Relaxed structures from a DFT study of gaseous Mn(CO)2; name: dicarbonylmanganese

They can include metastable forms and fragments. An ion may have rearranged or come apart. Learned potentials proposed many of the starting structures.

The neutral form of Mn(CO)2 (2 C, 1 Mn and 2 O atoms, quartet), relaxed in ωB97X-D3(BJ):
5
pbc="F F F"
Mn 0 0 0
C -1.047 -1.503 -0.383
O -1.687 -2.423 -0.617
C 1.047 1.503 0.383
O 1.687 2.423 0.618

The cation of Mn(CO)2 (2 C, 1 Mn and 2 O atoms, charge +1, quintet), relaxed in ωB97X-D3(BJ):
5
pbc="F F F"
Mn 0 0 0
C -1.129 -1.658 -0.415
O -1.746 -2.563 -0.644
C 1.129 1.658 0.416
O 1.746 2.563 0.644

The anion of Mn(CO)2 (2 C, 1 Mn and 2 O atoms, charge -1, triplet), relaxed in ωB97X-D3(BJ):
5
pbc="F F F"
Mn 0.002 -0.002 -0.001
C -1.022 -1.523 -0.357
O -1.673 -2.49 -0.583
C 1.022 1.523 0.357
O 1.67 2.492 0.584
